Relaxed surfaces of BaLaO (P4/nmm)

Miller indices refer to the conventional cell with roughly a = 4.2 Å, c = 12.9 Å. A slab's termination, or an adsorbate's site, needn't be the most stable one. Unless it was free, the lattice is the bulk crystal's, which may come from another functional.

A (001) slab with La2O2 beyond the crystal's formula (2 Ba, 4 La and 4 O atoms, net moment 3.3 μB), relaxed in r2SCAN+rVV10:
10
Lattice="4.1832 0 0 0 4.1832 0 0 0 31.254" pbc="T T F"
La 3.137 3.137 7.892
O 3.137 1.046 9.039
O 1.046 3.137 9.039
La 1.046 1.046 10.173
Ba 3.137 3.137 13.837
Ba 1.046 1.046 17.417
La 3.137 3.137 21.081
O 3.137 1.046 22.215
O 1.046 3.137 22.215
La 1.046 1.046 23.362

A (001) slab (2 Ba, 2 La and 2 O atoms, net moment 1.7 μB), relaxed in r2SCAN+rVV10:
6
Lattice="4.1832 0 0 0 4.1832 0 0 0 25.3889" pbc="T T F"
Ba 1.046 1.046 7.839
La 3.137 3.137 11.548
O 3.137 1.046 12.694
O 1.046 3.137 12.694
La 1.046 1.046 13.841
Ba 3.137 3.137 17.55

A (001) slab with Ba2 beyond the crystal's formula (4 Ba, 2 La and 2 O atoms, net moment 1.9 μB), relaxed in r2SCAN+rVV10:
8
Lattice="4.1832 0 0 0 4.1832 0 0 0 32.5473" pbc="T T F"
Ba 3.137 3.137 7.899
Ba 1.046 1.046 11.4
La 3.137 3.137 15.131
O 3.137 1.046 16.274
O 1.046 3.137 16.274
La 1.046 1.046 17.417
Ba 3.137 3.137 21.148
Ba 1.046 1.046 24.649
